Relaxed structures from a DFT study of these cases:
- tricarbonyl(trimethylenemethane)ruthenium adsorbed on a full inhibitor layer of bis(dimethylamino)dimethylsilane (bound by SiMe2(NMe2)2 + H* → SiC4H12N* + C2H7N; 1.4 per nm²) on Cu2O(100) with 5.6 bridging OH per nm² (a model of copper's native oxide)
- the reaction O-H* + Ru(tmm)(CO)3 → O-Ru(CO)3(tmm·H)* (Ru(tmm)(CO)3 = tricarbonyl(trimethylenemethane)ruthenium) at a full inhibitor layer of bis(dimethylamino)dimethylsilane (bound by SiMe2(NMe2)2 + H* → SiC4H12N* + C2H7N; 1.4 per nm²) on Cu2O(100) with 5.6 bridging OH per nm² (a model of copper's native oxide)
- the reaction Ru(tmm)(CO)3 → Ru(tmm)(CO)2* + CO (Ru(tmm)(CO)3 = tricarbonyl(trimethylenemethane)ruthenium) at a full inhibitor layer of bis(dimethylamino)dimethylsilane (bound by SiMe2(NMe2)2 + H* → SiC4H12N* + C2H7N; 1.4 per nm²) on Cu2O(100) with 5.6 bridging OH per nm² (a model of copper's native oxide)
- the reaction [C4H12NSi]* + Ru(tmm)(CO)3 → [C4H12NSi]Ru(tmm)(CO)2* + CO (Ru(tmm)(CO)3 = tricarbonyl(trimethylenemethane)ruthenium) at a full inhibitor layer of bis(dimethylamino)dimethylsilane (bound by SiMe2(NMe2)2 + H* → SiC4H12N* + C2H7N; 1.4 per nm²) on Cu2O(100) with 5.6 bridging OH per nm² (a model of copper's native oxide)
- tricarbonyl(trimethylenemethane)ruthenium adsorbed on a full inhibitor layer of bis(dimethylamino)dimethylsilane (bound by SiMe2(NMe2)2 + H* → SiC4H12N* + C2H7N; 1.4 per nm²), less one molecule per cell, on Cu2O(100) with 5.6 bridging OH per nm² (a model of copper's native oxide)
- the reaction O-H* + Ru(tmm)(CO)3 → O-Ru(CO)3(tmm·H)* (Ru(tmm)(CO)3 = tricarbonyl(trimethylenemethane)ruthenium) at a full inhibitor layer of bis(dimethylamino)dimethylsilane (bound by SiMe2(NMe2)2 + H* → SiC4H12N* + C2H7N; 1.4 per nm²), less one molecule per cell, on Cu2O(100) with 5.6 bridging OH per nm² (a model of copper's native oxide)
- the reaction Ru(tmm)(CO)3 → Ru(tmm)(CO)2* + CO (Ru(tmm)(CO)3 = tricarbonyl(trimethylenemethane)ruthenium) at a full inhibitor layer of bis(dimethylamino)dimethylsilane (bound by SiMe2(NMe2)2 + H* → SiC4H12N* + C2H7N; 1.4 per nm²), less one molecule per cell, on Cu2O(100) with 5.6 bridging OH per nm² (a model of copper's native oxide)
- the reaction [C4H12NSi]* + Ru(tmm)(CO)3 → [C4H12NSi]Ru(tmm)(CO)2* + CO (Ru(tmm)(CO)3 = tricarbonyl(trimethylenemethane)ruthenium) at a full inhibitor layer of bis(dimethylamino)dimethylsilane (bound by SiMe2(NMe2)2 + H* → SiC4H12N* + C2H7N; 1.4 per nm²), less one molecule per cell, on Cu2O(100) with 5.6 bridging OH per nm² (a model of copper's native oxide)

They can include metastable forms and reference structures, such as a clean host or a free molecule. Learned potentials proposed many of the starting structures, and made any amorphous part.

A slab (C15Cu64H44N2O43RuSi2), relaxed in r2SCAN+rVV10 with the first 56 atoms held:
171
Lattice="11.9648 0 0 0 11.9648 0 0 0 30" pbc="T T F"
H 2.984 0.804 6.008
H 8.967 0.816 6.012
H 5.975 3.802 6.002
H 11.955 3.81 6.005
H 2.991 6.791 6.003
H 8.97 6.787 6
H 5.982 9.79 6.003
H 11.963 9.783 6.015
O 5.976 2.989 6.521
O 11.957 2.994 6.521
O 2.989 5.976 6.522
O 8.971 5.975 6.521
O 5.98 8.975 6.521
O 11.962 8.967 6.53
O 2.984 11.954 6.526
O 8.966 11.963 6.525
Cu 1.565 0.014 7.71
Cu 4.402 0.014 7.711
Cu 7.549 0.019 7.712
Cu 10.384 0.017 7.71
Cu 1.411 3.013 7.706
Cu 4.558 3.011 7.706
Cu 7.394 3.013 7.707
Cu 10.54 3.014 7.707
Cu 1.57 6.001 7.707
Cu 4.406 5.999 7.709
Cu 7.552 5.999 7.706
Cu 10.388 6.001 7.708
Cu 1.416 8.988 7.714
Cu 4.563 8.997 7.707
Cu 7.397 8.995 7.708
Cu 10.542 8.988 7.713
O 5.975 0.001 8.656
O 2.984 2.989 8.651
O 8.967 2.991 8.653
O 5.98 5.982 8.652
O 11.962 5.983 8.652
O 2.992 8.972 8.655
O 8.968 8.971 8.656
O 11.957 11.963 8.655
Cu 2.983 1.487 9.713
Cu 5.978 1.505 9.71
Cu 8.969 1.488 9.714
Cu 11.959 1.503 9.708
Cu 2.985 4.491 9.708
Cu 5.98 4.481 9.716
Cu 8.97 4.493 9.71
Cu 11.96 4.482 9.714
Cu 2.989 7.469 9.715
Cu 5.978 7.486 9.708
Cu 8.969 7.469 9.718
Cu 11.961 7.485 9.71
Cu 2.986 10.476 9.71
Cu 5.977 10.463 9.717
Cu 8.969 10.476 9.71
Cu 11.958 10.46 9.715
O 3.06 0 10.788
O 5.997 2.994 10.802
O 11.785 2.991 10.782
O 2.93 5.978 10.783
O 9.047 5.978 10.778
O 6.161 8.97 10.775
O 11.887 8.967 10.802
O 8.941 11.958 10.799
Cu 4.599 8.978 11.737
Cu 1.347 2.993 11.792
Cu 4.45 3.001 11.809
Cu 4.488 5.933 11.774
Cu 7.528 5.884 11.79
Cu 1.498 8.97 11.753
Cu 1.536 11.938 11.821
Cu 10.481 11.917 11.806
Cu 4.568 0.096 11.862
Cu 7.46 0.074 11.892
Cu 10.336 2.809 11.916
Cu 1.438 5.995 11.875
Cu 10.504 6.031 11.891
Cu 7.421 2.841 11.965
Cu 7.584 9.122 11.952
Cu 10.455 9.076 11.966
O 3.058 9.01 12.727
O 2.881 3.011 12.787
O 6.016 5.819 12.805
O 0.021 11.857 12.869
O 6.016 0.205 13.022
O 11.947 6.03 13.02
O 8.89 2.59 13.056
O 9.019 9.249 13.102
Cu 2.991 1.442 13.738
Cu 2.96 4.617 13.69
Cu 3.124 7.43 13.679
Cu 5.991 7.44 13.671
Cu 8.903 7.479 13.68
Cu 5.872 10.427 13.658
Cu 3.136 10.593 13.682
Cu 0.017 1.478 13.807
Cu 8.935 4.277 13.765
Cu 0.368 10.336 13.839
Cu 5.729 4.332 13.86
Cu 11.918 4.395 13.865
Cu 0.368 7.573 13.941
Cu 9.215 1.025 13.984
Cu 5.669 1.758 13.996
O 8.837 5.886 14.637
O 5.994 8.927 14.763
O 3.124 0.025 14.927
O 3.047 6.034 14.874
Cu 9.699 9.602 14.912
O 11.865 2.909 14.966
O 0.776 8.998 15.04
O 9.631 11.602 15.195
O 5.417 3.124 15.263
H 3.977 0.065 15.383
H 9.399 5.892 15.421
H 5.246 8.897 15.376
H 10.54 11.828 15.44
H 3.843 5.911 15.459
H 0.642 2.918 15.585
H 6.301 11.349 15.616
H 6.892 5.281 15.911
H 2.287 4.044 16.097
H 3.6 9.834 16.076
C 9.782 8.406 16.237
H 2.641 2.304 16.292
H 3.436 8.07 16.286
H 1.169 6.472 16.418
H 1.313 11.649 16.4
H 5.883 0.863 16.641
Si 4.686 3.619 16.644
H 6.447 6.845 16.591
Si 1.27 9.234 16.599
H 7.394 9.43 16.578
C 6.417 11.892 16.552
C 2.841 3.308 16.685
C 6.375 5.762 16.742
C 3.13 9.046 16.671
N 4.968 5.353 16.797
C 8.756 1.918 17.035
O 8.815 3.069 16.973
O 9.53 7.571 16.978
H 11.701 11.108 17.029
C 0.817 10.961 17.092
Ru 8.559 0.054 17.204
H 11.59 6.18 17.252
C 0.61 6.66 17.34
C 7.552 9.983 17.498
N 0.484 8.079 17.601
H 2.473 3.336 17.715
H 6.913 5.512 17.668
H 3.486 9.147 17.701
C 6.758 11.14 17.72
H 4.475 7.037 17.949
H 3.255 5.761 17.96
C 4.327 5.956 17.967
H 1.12 11.228 18.107
C 5.377 2.804 18.165
H 6.465 2.756 18.16
H 1.136 6.15 18.161
H 4.975 1.8 18.307
H 7.92 9.425 18.35
C 9.956 11.834 18.439
H 4.749 5.587 18.913
C 11.911 8.365 18.914
C 7.171 11.921 18.856
H 5.07 3.388 19.037
H 10.934 7.882 19.044
H 6.666 0.88 19.09
H 11.775 9.436 19.057
O 10.617 11.777 19.385
H 0.603 7.991 19.712
H 7.566 11.385 19.712

A slab (C14Cu64H44N2O42RuSi2), relaxed in r2SCAN+rVV10 with the first 56 atoms held:
169
Lattice="11.9648 0 0 0 11.9648 0 0 0 30" pbc="T T F"
H 2.984 0.804 6.008
H 8.967 0.816 6.012
H 5.975 3.802 6.002
H 11.955 3.81 6.005
H 2.991 6.791 6.003
H 8.97 6.787 6
H 5.982 9.79 6.003
H 11.963 9.783 6.015
O 5.976 2.989 6.521
O 11.957 2.994 6.521
O 2.989 5.976 6.522
O 8.971 5.975 6.521
O 5.98 8.975 6.521
O 11.962 8.967 6.53
O 2.984 11.954 6.526
O 8.966 11.963 6.525
Cu 1.565 0.014 7.71
Cu 4.402 0.014 7.711
Cu 7.549 0.019 7.712
Cu 10.384 0.017 7.71
Cu 1.411 3.013 7.706
Cu 4.558 3.011 7.706
Cu 7.394 3.013 7.707
Cu 10.54 3.014 7.707
Cu 1.57 6.001 7.707
Cu 4.406 5.999 7.709
Cu 7.552 5.999 7.706
Cu 10.388 6.001 7.708
Cu 1.416 8.988 7.714
Cu 4.563 8.997 7.707
Cu 7.397 8.995 7.708
Cu 10.542 8.988 7.713
O 5.975 0.001 8.656
O 2.984 2.989 8.651
O 8.967 2.991 8.653
O 5.98 5.982 8.652
O 11.962 5.983 8.652
O 2.992 8.972 8.655
O 8.968 8.971 8.656
O 11.957 11.963 8.655
Cu 2.983 1.487 9.713
Cu 5.978 1.505 9.71
Cu 8.969 1.488 9.714
Cu 11.959 1.503 9.708
Cu 2.985 4.491 9.708
Cu 5.98 4.481 9.716
Cu 8.97 4.493 9.71
Cu 11.96 4.482 9.714
Cu 2.989 7.469 9.715
Cu 5.978 7.486 9.708
Cu 8.969 7.469 9.718
Cu 11.961 7.485 9.71
Cu 2.986 10.476 9.71
Cu 5.977 10.463 9.717
Cu 8.969 10.476 9.71
Cu 11.958 10.46 9.715
O 6.018 2.99 10.803
O 11.822 2.986 10.789
O 3.078 5.978 10.773
O 8.988 5.981 10.786
O 5.97 8.972 10.776
O 11.898 8.968 10.787
O 3.094 11.961 10.796
O 8.934 11.963 10.803
Cu 1.394 2.915 11.794
Cu 4.492 2.935 11.838
Cu 1.557 5.9 11.795
Cu 4.587 5.92 11.833
Cu 10.494 5.909 11.835
Cu 1.461 8.979 11.803
Cu 4.466 9.01 11.824
Cu 1.567 11.946 11.824
Cu 10.454 11.955 11.844
Cu 4.574 0.07 11.914
Cu 10.358 2.982 11.924
Cu 7.536 5.926 11.897
Cu 7.423 8.997 11.882
Cu 10.398 8.981 11.854
Cu 7.516 0.092 11.978
Cu 7.436 3.004 11.977
O 2.924 2.845 12.806
O 0.061 5.806 12.846
O 2.955 9.039 12.864
O 8.907 9.033 12.941
O 0.037 11.925 12.85
O 6.052 5.852 12.955
O 6.035 0.184 13.065
O 8.905 2.995 13.082
Cu 2.996 4.482 13.652
Cu 0.088 7.429 13.696
Cu 3.059 7.404 13.702
Cu 5.87 7.496 13.765
Cu 0.096 10.35 13.793
Cu 5.846 10.455 13.781
Cu 2.978 1.328 13.852
Cu 9.194 1.402 13.949
Cu 0.048 1.495 13.86
Cu 0.02 4.272 13.865
Cu 5.724 4.278 13.884
Cu 9.124 7.464 13.861
Cu 3.011 10.581 13.865
Cu 9.147 10.57 13.906
Cu 9.227 4.591 13.955
Cu 5.72 1.686 14.107
O 3.058 5.93 14.795
O 0.11 8.858 14.854
O 5.807 8.965 14.892
O 9.346 6.076 15.037
O 11.906 2.872 15.08
O 2.988 11.939 15.131
O 9.498 11.938 15.138
O 5.485 3.074 15.322
H 10.453 11.904 15.307
H 3.864 5.84 15.375
H 4.981 8.954 15.393
H 10.2 6.234 15.484
H 3.831 11.945 15.605
H 0.703 2.868 15.675
H 6.942 5.301 15.798
H 6.388 11.217 15.902
H 2.38 3.9 15.988
H 1.211 5.859 16.326
H 2.699 7.75 16.258
H 6.458 6.893 16.392
H 2.753 2.229 16.487
Si 0.353 8.573 16.46
H 2.597 9.505 16.517
C 6.418 5.819 16.602
C 2.92 3.288 16.716
Si 4.757 3.633 16.68
N 5.02 5.379 16.703
O 8.538 3.488 16.769
C 2.18 8.534 16.81
H 8.056 9.674 16.792
C 6.502 11.84 16.786
H 5.795 0.685 16.907
C 8.544 2.339 16.884
H 11.753 4.969 16.897
N 11.543 7.065 16.887
C 0.397 5.869 17.054
H 10.555 10.191 17.101
H 0.21 10.891 17.122
Ru 8.63 0.49 17.176
C 11.592 9.999 17.376
H 6.975 5.632 17.531
H 9.749 7.91 17.599
H 2.502 3.479 17.708
H 9.84 6.156 17.724
H 4.471 7.153 17.681
C 8.128 10.293 17.683
C 4.378 6.073 17.821
C 10.418 7.08 17.822
H 3.316 5.829 17.869
H 2.373 8.395 17.877
C 7.116 11.255 17.936
C 10.251 0.744 18.087
H 0.83 5.798 18.065
C 5.417 2.934 18.27
H 6.503 2.944 18.34
H 5.06 1.919 18.45
H 8.68 9.886 18.522
H 11.633 9.888 18.462
O 11.157 0.979 18.761
H 4.843 5.827 18.786
H 10.746 7.166 18.869
C 7.468 0.226 18.978
H 5.021 3.548 19.086
H 6.788 1.027 19.224
H 8.051 11.812 19.811

A slab (C8Cu64H38N2O40Si2), relaxed in r2SCAN+rVV10 with the first 56 atoms held:
154
Lattice="11.9648 0 0 0 11.9648 0 0 0 27.5" pbc="T T F"
H 2.984 0.804 6.008
H 8.967 0.816 6.012
H 5.975 3.802 6.002
H 11.955 3.81 6.005
H 2.991 6.791 6.003
H 8.97 6.787 6
H 5.982 9.79 6.003
H 11.963 9.783 6.015
O 5.976 2.989 6.521
O 11.957 2.994 6.521
O 2.989 5.976 6.522
O 8.971 5.975 6.521
O 5.98 8.975 6.521
O 11.962 8.967 6.53
O 2.984 11.954 6.526
O 8.966 11.963 6.525
Cu 1.565 0.014 7.71
Cu 4.402 0.014 7.711
Cu 7.549 0.019 7.711
Cu 10.384 0.017 7.71
Cu 1.411 3.013 7.706
Cu 4.558 3.011 7.706
Cu 7.394 3.013 7.707
Cu 10.54 3.014 7.707
Cu 1.57 6.001 7.706
Cu 4.406 5.999 7.708
Cu 7.552 5.999 7.706
Cu 10.388 6.001 7.708
Cu 1.416 8.988 7.714
Cu 4.563 8.997 7.706
Cu 7.397 8.995 7.708
Cu 10.542 8.988 7.713
O 5.975 0.001 8.656
O 2.984 2.989 8.651
O 8.967 2.991 8.653
O 5.98 5.982 8.652
O 11.962 5.983 8.652
O 2.992 8.972 8.655
O 8.968 8.971 8.656
O 11.957 11.963 8.655
Cu 2.983 1.487 9.713
Cu 5.978 1.505 9.71
Cu 8.969 1.488 9.714
Cu 11.959 1.503 9.708
Cu 2.985 4.491 9.708
Cu 5.98 4.481 9.716
Cu 8.97 4.493 9.71
Cu 11.96 4.482 9.714
Cu 2.989 7.469 9.715
Cu 5.978 7.486 9.708
Cu 8.969 7.469 9.718
Cu 11.961 7.485 9.71
Cu 2.986 10.476 9.71
Cu 5.977 10.463 9.717
Cu 8.969 10.476 9.71
Cu 11.958 10.46 9.715
O 8.994 0.001 10.792
O 5.98 2.991 10.789
O 11.936 2.987 10.785
O 3.009 5.975 10.784
O 9.03 5.978 10.783
O 0.012 8.969 10.799
O 5.901 8.974 10.791
O 2.964 11.96 10.794
Cu 1.467 2.955 11.846
Cu 4.474 2.97 11.84
Cu 4.52 6.014 11.832
Cu 7.535 6.031 11.841
Cu 7.418 9.003 11.825
Cu 10.455 8.981 11.838
Cu 7.495 0.011 11.859
Cu 7.468 3.015 11.865
Cu 10.46 2.994 11.879
Cu 1.541 5.958 11.88
Cu 10.527 5.96 11.854
Cu 1.46 8.916 11.934
Cu 4.429 8.956 11.905
Cu 1.494 11.903 11.898
Cu 4.464 11.948 11.861
Cu 10.483 11.936 11.879
O 5.98 0.016 12.906
O 2.969 2.92 12.897
O 8.958 3.024 12.937
O 0.051 5.953 12.94
O 6.03 6.086 12.879
O 8.927 9.026 12.867
O 2.951 8.894 13.012
O 0.003 11.866 12.975
Cu 5.977 4.473 13.749
Cu 3.087 4.489 13.842
Cu 8.992 7.419 13.777
Cu 11.761 7.558 13.808
Cu 8.961 10.609 13.817
Cu 2.999 1.361 13.87
Cu 0.031 1.494 13.886
Cu 8.978 1.45 13.873
Cu 5.954 1.586 13.854
Cu 0.045 4.357 13.857
Cu 9.089 4.594 13.881
Cu 3.218 7.327 13.942
Cu 6.036 7.636 13.875
Cu 6.013 10.437 13.893
Cu 3.002 10.483 13.924
Cu 11.783 10.327 13.966
O 5.897 3.067 14.938
O 0.065 2.932 15.048
O 9.097 6.04 15.015
O 8.987 0.033 15.062
O 3.272 5.862 15.056
O 11.582 8.888 15.099
O 6.026 9.037 15.095
O 2.97 11.925 15.079
H 9.851 0.047 15.495
H 0.921 2.923 15.497
H 4.105 5.67 15.537
H 9.935 6.173 15.515
H 6.856 9.058 15.589
H 3.778 11.93 15.606
H 1.179 6.818 16.008
H 7.062 5.91 16.264
H 8.634 8.249 16.385
H 0.562 5.249 16.512
H 9.005 9.984 16.498
Si 5.964 3.304 16.561
H 8.37 3.885 16.565
Si 11.059 8.587 16.622
C 0.594 6.312 16.777
H 8.119 2.167 16.878
N 5.326 4.897 16.93
N 11.204 6.855 16.855
H 5.763 6.957 16.853
C 9.255 8.994 16.892
H 3.89 1.994 16.965
C 6.279 6.004 17.02
C 7.74 3.169 17.102
H 5.352 1.017 17.157
C 4.908 1.996 17.365
H 1.234 9.311 17.612
H 0.077 10.634 17.607
H 1.131 6.409 17.733
H 3.494 4.28 17.772
H 10.462 5.125 17.779
H 3.787 6.016 17.816
C 0.183 9.559 17.779
C 4.264 5.036 17.922
C 10.45 6.21 17.927
H 9.41 6.534 17.918
H 6.763 6.052 18.009
H 8.999 8.984 17.955
H 7.862 3.35 18.174
H 4.848 2.103 18.451
H 11.911 9.364 18.828
H 10.875 6.414 18.922
H 4.637 4.956 18.955

A slab (C15Cu64H44N2O43RuSi2), relaxed in r2SCAN+rVV10 with the first 56 atoms held:
171
Lattice="11.9648 0 0 0 11.9648 0 0 0 30" pbc="T T F"
H 2.984 0.804 6.008
H 8.967 0.816 6.012
H 5.975 3.802 6.002
H 11.955 3.81 6.005
H 2.991 6.791 6.003
H 8.97 6.787 6
H 5.982 9.79 6.003
H 11.963 9.783 6.015
O 5.976 2.989 6.521
O 11.957 2.994 6.521
O 2.989 5.976 6.522
O 8.971 5.975 6.521
O 5.98 8.975 6.521
O 11.962 8.967 6.53
O 2.984 11.954 6.526
O 8.966 11.963 6.525
Cu 1.565 0.014 7.71
Cu 4.402 0.014 7.711
Cu 7.549 0.019 7.712
Cu 10.384 0.017 7.71
Cu 1.411 3.013 7.706
Cu 4.558 3.011 7.706
Cu 7.394 3.013 7.707
Cu 10.54 3.014 7.707
Cu 1.57 6.001 7.707
Cu 4.406 5.999 7.709
Cu 7.552 5.999 7.706
Cu 10.388 6.001 7.708
Cu 1.416 8.988 7.714
Cu 4.563 8.997 7.707
Cu 7.397 8.995 7.708
Cu 10.542 8.988 7.713
O 5.975 0.001 8.656
O 2.984 2.989 8.651
O 8.967 2.991 8.653
O 5.98 5.982 8.652
O 11.962 5.983 8.652
O 2.992 8.972 8.655
O 8.968 8.971 8.656
O 11.957 11.963 8.655
Cu 2.983 1.487 9.713
Cu 5.978 1.505 9.71
Cu 8.969 1.488 9.714
Cu 11.959 1.503 9.708
Cu 2.985 4.491 9.708
Cu 5.98 4.481 9.716
Cu 8.97 4.493 9.71
Cu 11.96 4.482 9.714
Cu 2.989 7.469 9.715
Cu 5.978 7.486 9.708
Cu 8.969 7.469 9.718
Cu 11.961 7.485 9.71
Cu 2.986 10.476 9.71
Cu 5.977 10.463 9.717
Cu 8.969 10.476 9.71
Cu 11.958 10.46 9.715
O 8.982 -0.001 10.793
O 0.046 2.989 10.786
O 5.884 2.991 10.798
O 2.971 5.978 10.775
O 9.106 5.978 10.768
O 0.089 8.968 10.801
O 5.831 8.971 10.782
O 2.969 11.96 10.806
Cu 7.402 9.015 11.738
Cu 7.464 0.069 11.841
Cu 10.498 2.938 11.831
Cu 7.409 2.972 11.831
Cu 4.5 5.943 11.775
Cu 7.57 5.939 11.76
Cu 10.612 5.992 11.829
Cu 10.512 9.004 11.809
Cu 4.454 0.049 11.896
Cu 1.491 2.895 11.925
Cu 4.414 2.913 11.922
Cu 1.543 5.997 11.909
Cu 4.384 9.06 11.935
Cu 1.493 11.9 11.905
Cu 10.482 11.925 11.87
Cu 1.486 9.026 12.014
O 8.954 2.923 12.833
O 6.042 5.893 12.756
O 8.931 9.058 12.756
O 5.975 0.159 12.929
O 2.943 2.812 13.05
O 0.081 6.034 12.987
O 11.962 11.83 12.972
O 2.96 9.119 13.122
Cu 9.033 7.424 13.609
Cu 6.077 7.488 13.65
Cu 9.124 4.522 13.712
Cu 6.037 10.463 13.715
Cu 8.894 1.397 13.843
Cu 11.948 1.516 13.799
Cu 5.942 4.364 13.763
Cu 11.931 4.382 13.798
Cu 3.132 4.462 13.845
Cu 11.783 7.67 13.823
Cu 8.895 10.609 13.759
Cu 3.253 7.468 13.889
Cu 11.717 10.249 13.917
Cu 5.925 1.67 13.983
Cu 3.088 1.351 14.177
Cu 3.143 10.653 14.153
O 9.163 6.005 14.794
O 6.145 8.942 14.774
O 3.373 5.944 14.92
O 11.927 2.947 14.983
O 8.799 11.957 15.044
O 5.82 3.117 15.125
O 11.599 8.921 15.232
H 7.009 8.956 15.208
H 10.001 6.108 15.309
O 3.378 0.027 15.392
H 0.824 2.987 15.418
H 4.228 5.821 15.38
H 9.615 0 15.559
H 1.182 6.868 15.87
H 8.517 8.029 16.039
H 5.297 11.162 15.957
H 8.59 4.218 16.232
H 7.331 6.194 16.207
H 0.738 5.231 16.339
O 11.549 11.769 16.294
H 8.849 9.743 16.399
H 3.392 9.305 16.475
C 0.715 11.738 16.488
Si 6.192 3.629 16.639
C 0.641 6.285 16.618
Si 10.897 8.398 16.61
H 8.365 2.534 16.706
N 11.194 6.666 16.671
H 6.032 7.294 16.693
C 9.059 8.711 16.698
C 8.03 3.559 16.897
N 5.573 5.252 16.885
C 6.532 6.348 16.934
H 6.13 9.981 16.962
C 5.57 10.917 16.988
H 4.843 1.7 17.3
C 2.257 1.845 17.306
O 2.1 2.977 17.339
Ru 2.417 11.893 17.286
C 3.283 9.841 17.417
H 6.208 11.703 17.389
H 10.612 4.843 17.528
H 1.142 6.422 17.59
H 4.026 6.479 17.592
H 3.676 4.759 17.664
C 10.514 5.915 17.722
H 9.45 6.155 17.738
H 8.683 8.574 17.716
C 4.463 5.497 17.8
C 4.354 10.705 17.819
C 5.407 2.452 17.851
H 8.292 3.812 17.929
H 6.987 6.457 17.933
H 0.746 9.248 18.09
C 11.628 9.16 18.147
H 2.758 9.294 18.194
H 6.201 1.935 18.396
H 11.21 10.144 18.361
H 4.747 2.914 18.586
H 10.937 6.115 18.72
H 4.779 5.489 18.856
C 4.155 11.509 18.936
C 1.509 11.785 18.928
H 11.386 8.519 19
H 4.871 0.318 19.173
H 3.538 11.169 19.757
O 0.912 11.776 19.907

A slab (C15Cu64H44N2O43RuSi2), relaxed in r2SCAN+rVV10 with the first 56 atoms held:
171
Lattice="11.9648 0 0 0 11.9648 0 0 0 30" pbc="T T F"
H 2.984 0.804 6.008
H 8.967 0.816 6.012
H 5.975 3.802 6.002
H 11.955 3.81 6.005
H 2.991 6.791 6.003
H 8.97 6.787 6
H 5.982 9.79 6.003
H 11.963 9.783 6.015
O 5.976 2.989 6.521
O 11.957 2.994 6.521
O 2.989 5.976 6.522
O 8.971 5.975 6.521
O 5.98 8.975 6.521
O 11.962 8.967 6.53
O 2.984 11.954 6.526
O 8.966 11.963 6.525
Cu 1.565 0.014 7.71
Cu 4.402 0.014 7.711
Cu 7.549 0.019 7.712
Cu 10.384 0.017 7.71
Cu 1.411 3.013 7.706
Cu 4.558 3.011 7.706
Cu 7.394 3.013 7.707
Cu 10.54 3.014 7.707
Cu 1.57 6.001 7.707
Cu 4.406 5.999 7.709
Cu 7.552 5.999 7.706
Cu 10.388 6.001 7.708
Cu 1.416 8.988 7.714
Cu 4.563 8.997 7.707
Cu 7.397 8.995 7.708
Cu 10.542 8.988 7.713
O 5.975 0.001 8.656
O 2.984 2.989 8.651
O 8.967 2.991 8.653
O 5.98 5.982 8.652
O 11.962 5.983 8.652
O 2.992 8.972 8.655
O 8.968 8.971 8.656
O 11.957 11.963 8.655
Cu 2.983 1.487 9.713
Cu 5.978 1.505 9.71
Cu 8.969 1.488 9.714
Cu 11.959 1.503 9.708
Cu 2.985 4.491 9.708
Cu 5.98 4.481 9.716
Cu 8.97 4.493 9.71
Cu 11.96 4.482 9.714
Cu 2.989 7.469 9.715
Cu 5.978 7.486 9.708
Cu 8.969 7.469 9.718
Cu 11.961 7.485 9.71
Cu 2.986 10.476 9.71
Cu 5.977 10.463 9.717
Cu 8.969 10.476 9.71
Cu 11.958 10.46 9.715
O 8.98 -0.001 10.794
O 0.049 2.989 10.786
O 5.889 2.991 10.797
O 2.964 5.978 10.775
O 9.109 5.978 10.768
O 0.09 8.969 10.802
O 5.837 8.971 10.783
O 2.96 11.96 10.805
Cu 7.409 9.015 11.738
Cu 7.457 0.067 11.837
Cu 10.503 2.936 11.831
Cu 7.415 2.971 11.829
Cu 4.494 5.943 11.773
Cu 7.572 5.938 11.757
Cu 10.613 5.999 11.831
Cu 10.516 9.008 11.813
Cu 4.445 0.046 11.893
Cu 1.495 2.901 11.92
Cu 4.416 2.914 11.918
Cu 1.539 6.006 11.914
Cu 4.387 9.055 11.933
Cu 1.49 11.897 11.913
Cu 10.477 11.925 11.876
Cu 1.488 9.021 12.012
O 6.04 5.89 12.748
O 8.96 2.919 12.831
O 8.936 9.06 12.76
O 5.966 0.154 12.924
O 2.947 2.817 13.046
O 0.078 6.052 12.995
O 11.956 11.829 12.979
O 2.962 9.108 13.119
Cu 9.033 7.422 13.608
Cu 6.08 7.484 13.644
Cu 9.126 4.518 13.711
Cu 6.038 10.462 13.713
Cu 8.873 1.395 13.843
Cu 0.008 1.513 13.805
Cu 5.94 4.365 13.759
Cu 11.938 4.395 13.796
Cu 3.128 4.465 13.848
Cu 11.774 7.684 13.838
Cu 8.88 10.613 13.759
Cu 3.253 7.461 13.895
Cu 11.727 10.261 13.944
Cu 5.92 1.666 13.975
Cu 3.104 10.646 14.149
Cu 3.055 1.35 14.171
O 9.159 6.001 14.791
O 6.152 8.939 14.766
O 3.366 5.94 14.933
O 11.951 2.955 14.975
O 8.755 11.959 15.044
O 5.817 3.114 15.114
H 7.016 8.953 15.201
H 9.994 6.107 15.31
O 11.59 8.933 15.253
O 3.314 0.022 15.388
H 0.85 3.004 15.402
H 4.218 5.812 15.396
H 9.56 0.003 15.576
H 1.169 6.889 15.886
H 8.499 8.012 16.019
H 5.213 11.151 15.955
H 8.577 4.199 16.237
H 7.311 6.172 16.192
H 0.732 5.247 16.346
O 11.455 11.804 16.343
H 8.814 9.731 16.377
H 3.281 9.294 16.476
C 0.629 11.763 16.494
Si 6.179 3.61 16.635
C 0.629 6.299 16.629
Si 10.869 8.403 16.62
H 8.352 2.515 16.71
N 11.18 6.674 16.679
H 6.016 7.273 16.681
C 9.028 8.701 16.681
C 8.017 3.54 16.901
N 5.559 5.232 16.892
C 6.518 6.33 16.925
H 6.007 9.92 16.926
C 5.484 10.875 16.979
H 4.824 1.675 17.262
C 2.213 1.855 17.297
O 2.079 2.99 17.337
Ru 2.344 11.901 17.275
C 3.182 9.837 17.414
H 6.15 11.629 17.392
H 10.602 4.843 17.523
H 1.126 6.435 17.603
H 4.022 6.461 17.617
H 3.673 4.741 17.698
C 10.499 5.914 17.723
H 9.434 6.15 17.735
H 8.64 8.566 17.695
C 5.385 2.42 17.827
C 4.462 5.479 17.821
C 4.264 10.689 17.81
H 8.276 3.793 17.933
H 6.981 6.446 17.919
C 11.557 9.169 18.174
H 0.676 9.254 18.157
H 2.65 9.304 18.196
H 6.174 1.895 18.372
H 11.134 10.154 18.373
H 4.72 2.873 18.563
H 10.916 6.11 18.723
H 4.793 5.475 18.872
C 4.075 11.505 18.921
C 1.438 11.811 18.919
H 11.283 8.529 19.02
H 4.801 0.307 19.149
H 3.457 11.178 19.747
O 0.841 11.809 19.897
